Relaxed surfaces of Be3AsN (Pm-3m)

Miller indices refer to the conventional cell with roughly a = 3.6 Å. A slab's termination, or an adsorbate's site, needn't be the most stable one. Unless it was free, the lattice is the bulk crystal's, which may come from another functional.

A (210) slab (14 As, 42 Be and 14 N atoms), relaxed in r2SCAN with the first 24 atoms held:
70
Lattice="7.2041 0 0 0 8.0544 0 0 0 25.1562" pbc="T T F"
Be 1.801 2.416 10.967
Be 5.403 2.416 10.967
As 0 6.444 10.967
As 3.602 6.444 10.967
Be 0 0.805 11.773
N 1.801 0.805 11.773
Be 3.602 0.805 11.773
N 5.403 0.805 11.773
Be 1.801 4.833 11.773
Be 5.403 4.833 11.773
As 0 3.222 12.578
As 3.602 3.222 12.578
Be 1.801 7.249 12.578
Be 5.403 7.249 12.578
Be 1.801 1.611 13.384
Be 5.403 1.611 13.384
Be 0 5.638 13.384
N 1.801 5.638 13.384
Be 3.602 5.638 13.384
N 5.403 5.638 13.384
As 0 0 14.189
As 3.602 0 14.189
Be 1.801 4.027 14.189
Be 5.403 4.027 14.189
N 1.834 1.967 6.587
Be 0.59 2.705 7.038
Be 2.993 2.854 7.019
As 3.449 5.043 7.118
As 0 4.791 7.439
Be 1.69 6.243 7.51
Be 1.873 0.987 7.849
Be 5.345 5.794 7.955
Be 5.335 0.752 8.401
N 1.801 7.494 8.513
N 5.336 7.254 8.619
Be 1.892 4.298 8.708
Be 3.525 6.946 8.719
Be 7.16 7.464 8.845
Be 5.493 3.248 8.944
As 7.159 1.704 9.106
As 3.667 1.898 9.072
Be 0.007 4.425 10.004
N 1.779 4.002 10.272
N 5.482 4.028 10.319
Be 1.81 7.713 10.261
Be 3.656 4.038 10.391
Be 5.376 7.645 10.384
Be 0.054 2.405 14.766
N 1.88 2.416 14.837
Be 1.773 6.853 14.772
N 5.381 2.442 14.884
Be 5.412 6.785 14.895
Be 3.609 2.019 15.152
As 0.065 4.546 16.084
As 3.557 4.74 16.05
Be 1.891 3.195 16.212
Be 3.558 7.034 16.311
Be 5.494 2.145 16.448
Be 7.127 7.552 16.437
N 1.734 7.244 16.537
N 5.403 7.004 16.643
Be 1.733 5.691 16.755
Be 1.743 0.65 17.201
Be 5.475 5.456 17.307
Be 5.292 0.201 17.646
As 3.602 1.652 17.717
As 7.051 1.4 18.038
Be 6.595 3.59 18.137
Be 4.192 3.738 18.119
N 5.436 4.477 18.57

A (210) slab (7 As, 21 Be and 7 N atoms), relaxed in r2SCAN with the first 15 atoms held:
35
Lattice="3.6021 0 0 0 8.0544 0 0 0 25.9616" pbc="T T F"
Be 1.801 2.416 10.967
As 0 6.444 10.967
Be 0 0.805 11.773
N 1.801 0.805 11.773
Be 1.801 4.833 11.773
As 0 3.222 12.578
Be 1.801 7.249 12.578
Be 1.801 1.611 13.384
Be 0 5.638 13.384
N 1.801 5.638 13.384
As 0 0 14.189
Be 1.801 4.027 14.189
Be 0 2.416 14.994
N 1.801 2.416 14.994
Be 1.801 6.444 14.994
As 0 4.293 6.96
Be 1.801 5.636 7.315
Be 1.801 3.587 8.185
N 1.801 6.769 8.425
Be 1.801 0.331 8.538
Be 0 7.052 8.81
As 0 1.38 8.952
Be 0 3.563 9.486
Be 1.801 5.649 9.75
N 1.801 3.853 9.897
Be 1.801 0.632 15.586
As 0 4.858 15.76
Be 1.801 3.36 16.423
N 1.801 7.301 16.629
Be 0 7.807 16.872
Be 1.801 5.738 17.189
Be 0 4.089 17.927
As 0 1.691 18.06
N 1.801 4.358 18.122
Be 1.801 2.798 18.531

A (221) slab (18 As, 54 Be and 18 N atoms), relaxed in r2SCAN with the first 36 atoms held:
90
Lattice="5.0941 0 0 0 15.2822 0 0 0 24.6862" pbc="T T F"
N 2.547 0 10.542
Be 1.274 3.821 10.542
Be 3.821 3.821 10.542
N 0 7.641 10.542
Be 1.274 11.462 10.542
Be 3.821 11.462 10.542
As 0 1.698 11.142
Be 2.547 1.698 11.142
Be 0 9.339 11.142
As 2.547 9.339 11.142
N 2.547 3.396 11.743
Be 1.274 7.217 11.743
Be 3.821 7.217 11.743
N 0 11.037 11.743
Be 1.274 14.858 11.743
Be 3.821 14.858 11.743
As 0 5.094 12.343
Be 2.547 5.094 12.343
Be 0 12.735 12.343
As 2.547 12.735 12.343
Be 1.274 2.972 12.943
Be 3.821 2.972 12.943
N 2.547 6.792 12.943
Be 1.274 10.613 12.943
Be 3.821 10.613 12.943
N 0 14.433 12.943
Be 0 0.849 13.544
As 2.547 0.849 13.544
As 0 8.49 13.544
Be 2.547 8.49 13.544
N 0 2.547 14.144
Be 1.274 6.368 14.144
Be 3.821 6.368 14.144
N 2.547 10.188 14.144
Be 1.274 14.009 14.144
Be 3.821 14.009 14.144
As 3.347 2.476 6.683
As 1.178 10.485 6.93
As 0.918 6.787 6.987
As 3.245 14.051 7.073
Be 2.133 0.731 7.231
Be 4.321 0.779 7.246
Be 2.119 8.535 7.254
Be 4.951 8.631 7.427
Be 3.084 6.672 7.66
N 3.567 5.199 7.819
Be 0.185 14.426 7.878
N 0.69 0.729 8.043
Be 2.438 4.073 7.971
Be 5.066 4.859 8.019
Be 2.546 12.044 7.995
Be 0.269 2.417 8.099
N 3.497 8.399 8.103
Be 5.007 11.509 8.354
Be 2.903 9.854 8.72
N 0.951 3.733 8.775
N 3.567 11.295 8.963
Be 2.768 14.211 9.331
Be 0.892 6.94 9.358
As 0.743 13.233 9.514
Be 1.175 0.506 9.643
Be 3.726 7.812 9.649
As 2.653 5.866 10.145
As 0.106 11.964 14.541
Be 3.722 2.041 15.043
Be 1.179 10.017 15.037
As 3.29 4.596 15.172
Be 3.439 10.889 15.328
Be 0.221 3.618 15.355
N 1.02 6.535 15.723
N 3.498 14.097 15.911
Be 0.356 7.976 15.966
Be 2.46 6.321 16.332
Be 2.816 0.13 16.588
N 3.238 1.818 16.644
N 0.95 9.43 16.583
Be 5.093 5.786 16.691
Be 2.519 12.97 16.667
Be 4.985 13.756 16.716
Be 2.732 3.404 16.808
N 1.02 12.631 16.867
Be 0.537 11.158 17.026
Be 2.404 9.198 17.26
Be 1.774 1.768 17.44
Be 4.666 9.294 17.432
Be 4.68 1.816 17.455
As 0.698 3.778 17.613
As 3.465 11.043 17.699
As 3.725 7.344 17.756
As 0.8 0.071 18.003

A (310) slab (18 As, 54 Be and 18 N atoms), relaxed in r2SCAN with the first 34 atoms held:
90
Lattice="7.2041 0 0 0 11.3907 0 0 0 24.1316" pbc="T T F"
Be 1.801 5.126 10.357
Be 5.403 5.126 10.357
Be 1.801 10.821 10.357
Be 5.403 10.821 10.357
Be 0 3.417 10.927
N 1.801 3.417 10.927
Be 3.602 3.417 10.927
N 5.403 3.417 10.927
As 0 9.113 10.927
As 3.602 9.113 10.927
Be 1.801 1.709 11.496
Be 5.403 1.709 11.496
Be 1.801 7.404 11.496
Be 5.403 7.404 11.496
Be 0 0 12.066
N 1.801 0 12.066
Be 3.602 0 12.066
N 5.403 0 12.066
As 0 5.695 12.066
As 3.602 5.695 12.066
Be 1.801 3.987 12.635
Be 5.403 3.987 12.635
Be 1.801 9.682 12.635
Be 5.403 9.682 12.635
As 0 2.278 13.205
As 3.602 2.278 13.205
Be 0 7.973 13.205
N 1.801 7.973 13.205
Be 3.602 7.973 13.205
N 5.403 7.973 13.205
Be 1.801 0.57 13.774
Be 5.403 0.57 13.774
Be 1.801 6.265 13.774
Be 5.403 6.265 13.774
As 0.033 8.055 7.068
As 3.569 8.055 7.068
Be 1.801 3.439 7.215
N 5.403 1.871 7.335
Be 5.403 3.437 7.449
Be 1.801 9.265 7.393
N 1.801 1.91 7.587
Be 5.403 9.095 7.573
Be 3.75 2.129 7.729
Be 7.056 2.129 7.729
As 0.06 4.509 7.964
As 3.542 4.509 7.964
Be 1.801 6.854 8.095
Be 5.403 5.71 8.195
Be 5.403 0.615 8.323
Be 1.801 0.523 8.436
N 5.403 10.367 8.577
Be 3.721 9.818 8.706
Be 7.085 9.818 8.706
N 1.801 10.23 8.687
Be 1.801 2.6 9.349
Be 3.87 7.293 9.339
Be 6.936 7.293 9.339
N 5.403 6.608 9.571
Be 1.801 8.602 9.614
N 1.801 6.869 9.72
As 3.608 1.142 9.852
As 7.198 1.142 9.852
As 0.006 10.249 14.28
As 3.596 10.249 14.28
N 5.403 4.522 14.412
Be 5.403 2.789 14.518
N 1.801 4.782 14.56
Be 0.268 4.098 14.792
Be 3.334 4.098 14.792
Be 5.403 8.791 14.782
N 5.403 1.161 15.445
Be 0.119 1.573 15.426
Be 3.483 1.573 15.426
N 1.801 1.023 15.555
Be 5.403 10.868 15.696
Be 1.801 10.775 15.809
Be 1.801 5.681 15.937
Be 5.403 4.536 16.036
As 3.662 6.882 16.167
As 7.144 6.882 16.167
Be 0.148 9.262 16.403
Be 3.454 9.262 16.403
N 5.403 9.48 16.545
Be 1.801 2.296 16.559
Be 5.403 2.126 16.738
Be 1.801 7.954 16.682
N 1.801 9.52 16.797
Be 5.403 7.952 16.916
As 3.635 3.336 17.063
As 7.171 3.336 17.063
